Relaxed structures from a DFT study of these cases:
- HfI4 adsorbed on a full inhibitor layer of butanethiol (bound by BuSH → C4H9* + S* + ½ H2; 2.7 per nm²) on bare W(110)
- the reaction HfI4 → HfI3* + I* at a full inhibitor layer of butanethiol (bound by BuSH → C4H9* + S* + ½ H2; 2.7 per nm²) on bare W(110)
- the reaction [S]* + HfI4 → I* + [S]HfI3* at a full inhibitor layer of butanethiol (bound by BuSH → C4H9* + S* + ½ H2; 2.7 per nm²) on bare W(110)
- HfI4 adsorbed on a full inhibitor layer of butanethiol (bound by BuSH → C4H9* + S* + ½ H2; 2.7 per nm²), less one molecule per cell, on bare W(110)
- the reaction HfI4 → HfI3* + I* at a full inhibitor layer of butanethiol (bound by BuSH → C4H9* + S* + ½ H2; 2.7 per nm²), less one molecule per cell, on bare W(110)

They can include metastable forms and reference structures, such as a clean host or a free molecule. Learned potentials proposed many of the starting structures, and made any amorphous part.

A slab (C16H36IS3W84), relaxed in r2SCAN+rVV10 with the first 42 atoms held:
140
Lattice="12.9382 0 0 -5.9863 11.47 0 0 0 27.5" pbc="T T F"
W 3.862 0.273 6
W 11.586 0.819 6
W 6.373 1.365 6
W 1.159 1.912 6
W 8.883 2.458 6
W 3.669 3.004 6
W -1.545 3.55 6
W 6.179 4.096 6
W 0.965 4.643 6
W 8.69 5.189 6
W 3.476 5.735 6
W -1.738 6.281 6
W 5.986 6.827 6
W 0.772 7.374 6
W 8.497 7.92 6
W 3.283 8.466 6
W -1.931 9.012 6
W 5.793 9.558 6
W 0.579 10.104 6
W -4.635 10.651 6
W 3.09 11.197 6
W 0 0 8.235
W 7.724 0.546 8.235
W 2.51 1.092 8.235
W 10.235 1.639 8.235
W 5.021 2.185 8.235
W -0.193 2.731 8.235
W 7.531 3.277 8.235
W 2.317 3.823 8.235
W 10.042 4.37 8.235
W 4.828 4.916 8.235
W -0.386 5.462 8.235
W 7.338 6.008 8.235
W 2.124 6.554 8.235
W -3.09 7.101 8.235
W 4.635 7.647 8.235
W -0.579 8.193 8.235
W 7.145 8.739 8.235
W 1.931 9.285 8.235
W -3.283 9.832 8.235
W 4.441 10.378 8.235
W -0.772 10.924 8.235
W -1.555 3.558 10.445
W 0.988 4.634 10.441
W 8.712 5.185 10.434
W 3.27 8.473 10.443
W 0.569 10.103 10.446
W 3.888 0.267 10.466
W 11.586 0.827 10.478
W 6.366 1.358 10.479
W 1.171 1.91 10.472
W 8.882 2.462 10.475
W 3.682 3.017 10.517
W 6.173 4.086 10.504
W 3.476 5.737 10.52
W -1.74 6.286 10.46
W 5.976 6.819 10.468
W 0.767 7.367 10.487
W 8.474 7.937 10.471
W -1.934 9.005 10.489
W 5.793 9.566 10.488
W -4.643 10.654 10.497
W 3.094 11.204 10.472
W 7.795 0.51 12.618
W 2.56 1.066 12.58
W -0.204 2.758 12.594
W 7.561 3.276 12.6
W 10.037 4.38 12.631
W -0.332 5.425 12.61
W 7.399 5.962 12.622
W -3.142 7.11 12.627
W 7.096 8.692 12.639
W 1.894 9.243 12.6
W 4.455 10.448 12.64
W -0.782 10.904 12.636
W 0.04 0.011 12.749
W 10.261 1.683 12.714
W 2.337 3.827 12.732
W 4.875 4.948 12.698
W 2.092 6.568 12.696
W 4.538 7.757 12.684
W -0.624 8.202 12.665
W 5.059 2.118 12.835
W -3.342 9.817 12.758
C 9.468 0.382 14.394
S 1.12 1.82 14.355
S -1.699 6.297 14.358
S 5.989 6.748 14.353
C -5.045 9.917 14.427
C 2.648 7.951 14.453
H 10.594 2.316 14.616
H 2.231 8.999 14.624
H -0.847 11.008 14.604
H 8.384 0.229 14.661
C 5.044 0.685 14.681
H -2.78 9.924 14.69
H 7.282 10.824 14.714
H 3.962 10.868 14.694
H 3.689 8.074 14.821
H 7.254 9.095 14.816
H 1.722 6.003 14.928
H 4.041 0.748 15.121
I 4.024 3.803 15.078
C 10.042 1.507 15.241
H 6.964 1.484 15.344
C -3.773 9.937 15.272
C 1.884 7.01 15.391
H 0.87 7.397 15.53
H 9.225 2.093 15.669
H -3.842 7.836 15.664
H 11.86 0.544 15.82
C 6.065 1.031 15.78
H -3.699 10.895 15.799
H 0.909 10.529 16.02
C -3.689 8.758 16.235
C 11.059 1.112 16.301
H -0.825 3.002 16.299
H -1.528 8.669 16.286
H 5.634 1.808 16.42
H 3.584 6.436 16.579
C 2.562 6.794 16.74
C 0.467 11.31 16.653
H -4.526 8.836 16.939
H 10.575 0.436 17.015
C 11.63 2.33 17.013
C -2.37 8.7 16.985
H 1.7 4.843 17.124
H -0.441 10.871 17.079
H 2.648 7.767 17.238
H 8.328 0.664 17.364
H 10.843 2.895 17.52
C 1.785 5.818 17.612
H -2.313 7.807 17.611
H -2.243 9.574 17.629
C 7.415 0.222 17.769
H -0.564 2.043 17.756
H 0.77 6.18 17.795
H 6.965 0.96 18.437
H 1.716 10.827 18.371
H 2.271 5.67 18.577

A molecule (HfI3S, net moment 1 μB), relaxed in r2SCAN+rVV10:
5
HfI3S
S 1.11 -0.473 -1.923
Hf -0.071 0.027 0.021
I -2.252 -1.518 0.171
I 1.91 -0.665 1.68
I -0.698 2.63 0.051

A slab (C12H27HfI4S3W84), relaxed in r2SCAN+rVV10 with the first 42 atoms held:
131
Lattice="12.9382 0 0 -5.9863 11.47 0 0 0 25" pbc="T T F"
W 3.862 0.273 6
W 11.586 0.819 6
W 6.373 1.365 6
W 1.159 1.912 6
W 8.883 2.458 6
W 3.669 3.004 6
W -1.545 3.55 6
W 6.179 4.096 6
W 0.965 4.643 6
W 8.69 5.189 6
W 3.476 5.735 6
W -1.738 6.281 6
W 5.986 6.827 6
W 0.772 7.374 6
W 8.497 7.92 6
W 3.283 8.466 6
W -1.931 9.012 6
W 5.793 9.558 6
W 0.579 10.104 6
W -4.635 10.651 6
W 3.09 11.197 6
W 0 0 8.235
W 7.724 0.546 8.235
W 2.51 1.092 8.235
W 10.235 1.639 8.235
W 5.021 2.185 8.235
W -0.193 2.731 8.235
W 7.531 3.277 8.235
W 2.317 3.823 8.235
W 10.042 4.37 8.235
W 4.828 4.916 8.235
W -0.386 5.462 8.235
W 7.338 6.008 8.235
W 2.124 6.554 8.235
W -3.09 7.101 8.235
W 4.635 7.647 8.235
W -0.579 8.193 8.235
W 7.145 8.739 8.235
W 1.931 9.285 8.235
W -3.283 9.832 8.235
W 4.441 10.378 8.235
W -0.772 10.924 8.235
W -1.549 3.559 10.418
W 3.881 0.257 10.45
W 11.59 0.823 10.479
W 6.379 1.359 10.455
W 1.169 1.915 10.475
W 8.895 2.453 10.462
W 3.667 3.014 10.479
W 6.179 4.103 10.482
W 0.972 4.639 10.469
W 8.685 5.196 10.477
W 3.456 5.724 10.485
W -1.747 6.288 10.48
W 5.963 6.821 10.469
W 0.772 7.368 10.497
W 8.478 7.927 10.481
W 3.274 8.462 10.471
W -1.938 9.014 10.488
W 5.804 9.574 10.473
W 0.578 10.104 10.46
W -4.633 10.663 10.494
W 3.094 11.19 10.484
W 7.779 0.489 12.635
W 2.595 1.107 12.586
W -0.259 2.791 12.604
W 7.544 3.217 12.631
W 10.029 4.334 12.628
W -0.409 5.465 12.649
W 4.689 7.679 12.608
W 7.169 8.721 12.613
W 4.476 10.393 12.648
W -0.757 10.923 12.65
W 0.048 0.034 12.731
W 10.251 1.635 12.681
W 5.084 2.196 12.66
W 2.274 3.812 12.729
W 4.753 4.888 12.675
W 2.102 6.594 12.727
W -3.129 7.127 12.67
W -0.609 8.249 12.663
W 1.922 9.193 12.667
W 7.297 5.995 12.759
W -3.306 9.849 12.75
S 1.108 1.864 14.329
C 9.443 0.339 14.374
S -1.483 6.774 14.393
C -5.005 9.988 14.388
S 8.499 4.574 14.485
H 10.582 2.249 14.636
H 8.357 0.188 14.661
C 2.245 7.996 14.666
H 2.304 9.139 14.658
H -2.738 9.995 14.667
H 3.934 10.827 14.686
H -5.658 10.873 14.673
H 7.329 9.153 14.79
Hf 6.119 3.94 15.004
H 3.265 7.773 14.993
I 5.125 0.984 15.239
C 10.011 1.456 15.242
C -3.743 10.074 15.237
I 3.228 4.593 15.287
I 5.997 7.001 15.27
H 9.185 2.037 15.663
H 0.386 8.256 15.724
H -3.655 11.079 15.662
H 0.999 6.626 15.802
C 1.307 7.677 15.828
H 11.8 0.457 15.866
H -3.74 8.02 15.861
C 10.986 1.027 16.326
C -3.66 9.009 16.324
H -0.881 2.908 16.412
H -1.504 9.019 16.486
H 10.464 0.344 17.005
H -4.533 9.125 16.977
C 11.536 2.224 17.088
C -2.379 9.114 17.134
H 2.908 7.42 17.238
C 1.963 7.972 17.175
H 2.228 9.037 17.219
H 10.729 2.78 17.57
H -2.313 10.076 17.649
I 6.661 3.653 17.747
H -0.696 1.913 17.859
H -2.326 8.323 17.882
H 0.817 6.543 18.328
H 0.138 8.17 18.33
C 1.072 7.605 18.353
H 1.563 7.809 19.306

A slab (C12H27HfI4S3W84), relaxed in r2SCAN+rVV10 with the first 42 atoms held:
131
Lattice="12.9382 0 0 -5.9863 11.47 0 0 0 25" pbc="T T F"
W 3.862 0.273 6
W 11.586 0.819 6
W 6.373 1.365 6
W 1.159 1.912 6
W 8.883 2.458 6
W 3.669 3.004 6
W -1.545 3.55 6
W 6.179 4.096 6
W 0.965 4.643 6
W 8.69 5.189 6
W 3.476 5.735 6
W -1.738 6.281 6
W 5.986 6.827 6
W 0.772 7.374 6
W 8.497 7.92 6
W 3.283 8.466 6
W -1.931 9.012 6
W 5.793 9.558 6
W 0.579 10.104 6
W -4.635 10.651 6
W 3.09 11.197 6
W 0 0 8.235
W 7.724 0.546 8.235
W 2.51 1.092 8.235
W 10.235 1.639 8.235
W 5.021 2.185 8.235
W -0.193 2.731 8.235
W 7.531 3.277 8.235
W 2.317 3.823 8.235
W 10.042 4.37 8.235
W 4.828 4.916 8.235
W -0.386 5.462 8.235
W 7.338 6.008 8.235
W 2.124 6.554 8.235
W -3.09 7.101 8.235
W 4.635 7.647 8.235
W -0.579 8.193 8.235
W 7.145 8.739 8.235
W 1.931 9.285 8.235
W -3.283 9.832 8.235
W 4.441 10.378 8.235
W -0.772 10.924 8.235
W 3.881 0.256 10.45
W -1.55 3.559 10.419
W 11.59 0.823 10.479
W 6.379 1.359 10.455
W 1.168 1.915 10.474
W 8.894 2.453 10.462
W 3.667 3.014 10.479
W 6.179 4.102 10.482
W 0.972 4.639 10.469
W 8.684 5.196 10.477
W 3.456 5.724 10.485
W -1.747 6.287 10.48
W 5.963 6.821 10.469
W 0.772 7.368 10.499
W 8.478 7.928 10.48
W 3.274 8.461 10.472
W -1.937 9.013 10.488
W 5.803 9.574 10.473
W 0.578 10.103 10.459
W -4.634 10.663 10.494
W 3.094 11.19 10.484
W 7.778 0.488 12.635
W 2.594 1.106 12.585
W -0.26 2.79 12.604
W 7.542 3.217 12.631
W 10.027 4.335 12.63
W -0.408 5.464 12.647
W 4.691 7.678 12.607
W 7.171 8.721 12.614
W 4.476 10.393 12.648
W -0.755 10.922 12.648
W 0.048 0.033 12.732
W 10.249 1.636 12.681
W 5.082 2.194 12.661
W 2.273 3.81 12.728
W 4.752 4.887 12.674
W 2.104 6.591 12.734
W -3.131 7.127 12.666
W -0.61 8.246 12.664
W 1.925 9.191 12.666
W 7.296 5.995 12.761
W -3.306 9.849 12.751
S 1.11 1.864 14.328
C 9.443 0.342 14.373
S -1.495 6.76 14.389
C -4.999 9.985 14.393
S 8.493 4.57 14.487
H 10.569 2.26 14.628
H 2.337 9.144 14.642
H 8.359 0.183 14.662
C 2.23 8.007 14.672
H -2.73 10.01 14.658
H 3.94 10.832 14.684
H -5.654 10.869 14.676
H 7.342 9.147 14.798
Hf 6.112 3.942 15.005
H 3.236 7.754 15.021
I 5.125 0.987 15.24
C 10.005 1.463 15.238
C -3.732 10.08 15.235
I 3.215 4.604 15.283
I 5.986 7.004 15.276
H 0.342 8.329 15.642
H 9.176 2.04 15.659
H -3.65 11.087 15.656
H 0.935 6.695 15.811
C 1.25 7.743 15.812
H 11.801 0.476 15.863
H -3.7 8.028 15.868
C 10.988 1.048 16.322
C -3.628 9.02 16.326
H -0.892 2.938 16.378
H -1.469 9.07 16.469
H 3.081 9.798 16.667
H 10.471 0.373 17.012
H -4.495 9.128 16.986
H 1.406 10.22 17.04
C 11.536 2.257 17.066
C -2.34 9.148 17.124
C 1.833 8.093 17.183
C 2.233 9.557 17.314
H 2.702 7.453 17.38
H 10.729 2.812 17.55
H -2.287 10.111 17.637
I 6.663 3.644 17.746
H -0.686 1.96 17.833
H 1.089 7.847 17.947
H -2.263 8.359 17.874
H 2.529 9.8 18.336

A slab (C12H27HfI4S3W84), relaxed in r2SCAN+rVV10 with the first 42 atoms held:
131
Lattice="12.9382 0 0 -5.9863 11.47 0 0 0 25" pbc="T T F"
W 3.862 0.273 6
W 11.586 0.819 6
W 6.373 1.365 6
W 1.159 1.912 6
W 8.883 2.458 6
W 3.669 3.004 6
W -1.545 3.55 6
W 6.179 4.096 6
W 0.965 4.643 6
W 8.69 5.189 6
W 3.476 5.735 6
W -1.738 6.281 6
W 5.986 6.827 6
W 0.772 7.374 6
W 8.497 7.92 6
W 3.283 8.466 6
W -1.931 9.012 6
W 5.793 9.558 6
W 0.579 10.104 6
W -4.635 10.651 6
W 3.09 11.197 6
W 0 0 8.235
W 7.724 0.546 8.235
W 2.51 1.092 8.235
W 10.235 1.639 8.235
W 5.021 2.185 8.235
W -0.193 2.731 8.235
W 7.531 3.277 8.235
W 2.317 3.823 8.235
W 10.042 4.37 8.235
W 4.828 4.916 8.235
W -0.386 5.462 8.235
W 7.338 6.008 8.235
W 2.124 6.554 8.235
W -3.09 7.101 8.235
W 4.635 7.647 8.235
W -0.579 8.193 8.235
W 7.145 8.739 8.235
W 1.931 9.285 8.235
W -3.283 9.832 8.235
W 4.441 10.378 8.235
W -0.772 10.924 8.235
W -1.558 3.567 10.443
W 0.984 4.632 10.443
W 5.79 9.557 10.449
W 0.585 10.089 10.447
W 3.869 0.262 10.469
W 11.58 0.825 10.479
W 6.366 1.349 10.455
W 1.161 1.924 10.474
W 8.891 2.462 10.476
W 3.662 2.998 10.499
W 6.179 4.1 10.492
W 8.687 5.195 10.499
W 3.471 5.726 10.467
W -1.744 6.278 10.473
W 5.985 6.845 10.47
W 0.775 7.366 10.493
W 8.48 7.94 10.476
W 3.276 8.47 10.46
W -1.917 9.012 10.48
W -4.624 10.663 10.495
W 3.086 11.194 10.468
W 7.745 0.477 12.637
W -0.189 2.763 12.615
W 7.517 3.204 12.641
W 4.779 4.919 12.638
W -0.328 5.407 12.618
W -3.123 7.164 12.619
W 4.682 7.704 12.583
W 4.428 10.388 12.641
W -0.772 10.865 12.606
W 6.909 11.453 12.625
W 2.531 1.106 12.674
W 10.224 1.647 12.676
W 5.075 2.201 12.705
W 10.029 4.393 12.717
W 2.089 6.562 12.654
W -0.623 8.178 12.682
W 7.191 8.771 12.701
W 1.918 9.197 12.675
W 2.33 3.871 12.756
W 7.337 5.988 12.762
W -3.342 9.804 12.752
C 9.404 0.323 14.342
S -1.741 6.192 14.336
S 0.769 1.458 14.37
S 8.346 4.499 14.543
H 8.311 0.192 14.637
C 1.878 8.095 14.627
H 3.875 10.794 14.647
H 10.632 2.17 14.653
H 2.2 7.013 14.721
H 7.36 9.305 14.748
C -4.446 9.398 14.698
I 4.245 0.634 14.901
Hf 5.927 3.865 14.983
H -0.275 8.482 14.981
I 5.666 6.82 15.146
H 2.76 8.577 15.08
H -4.37 10.427 15.076
C 9.99 1.411 15.233
I 2.951 4.233 15.546
H 8.819 7.406 15.48
C 0.665 8.283 15.549
H 9.179 2.029 15.626
C -3.886 8.443 15.749
H -2.792 8.508 15.759
H 11.682 0.289 15.935
H 0.946 10.378 15.911
H 0.454 7.368 16.116
C 10.887 0.912 16.357
H -0.871 2.721 16.528
C 0.837 9.459 16.501
H 10.278 0.265 17
H 1.779 9.33 17.048
H -1.269 9.707 16.957
H 7.428 8.768 17.126
C 11.47 2.063 17.164
C -4.414 8.727 17.153
I 6.56 2.56 17.374
C -0.316 9.603 17.483
H -4.082 9.723 17.468
H 10.674 2.661 17.615
H 8.603 6.686 17.876
H -0.824 1.697 17.964
H -0.393 8.725 18.128
H -0.191 10.482 18.118
H -2.868 7.613 18.183
C -3.958 7.674 18.154
H 8.629 7.897 19.163
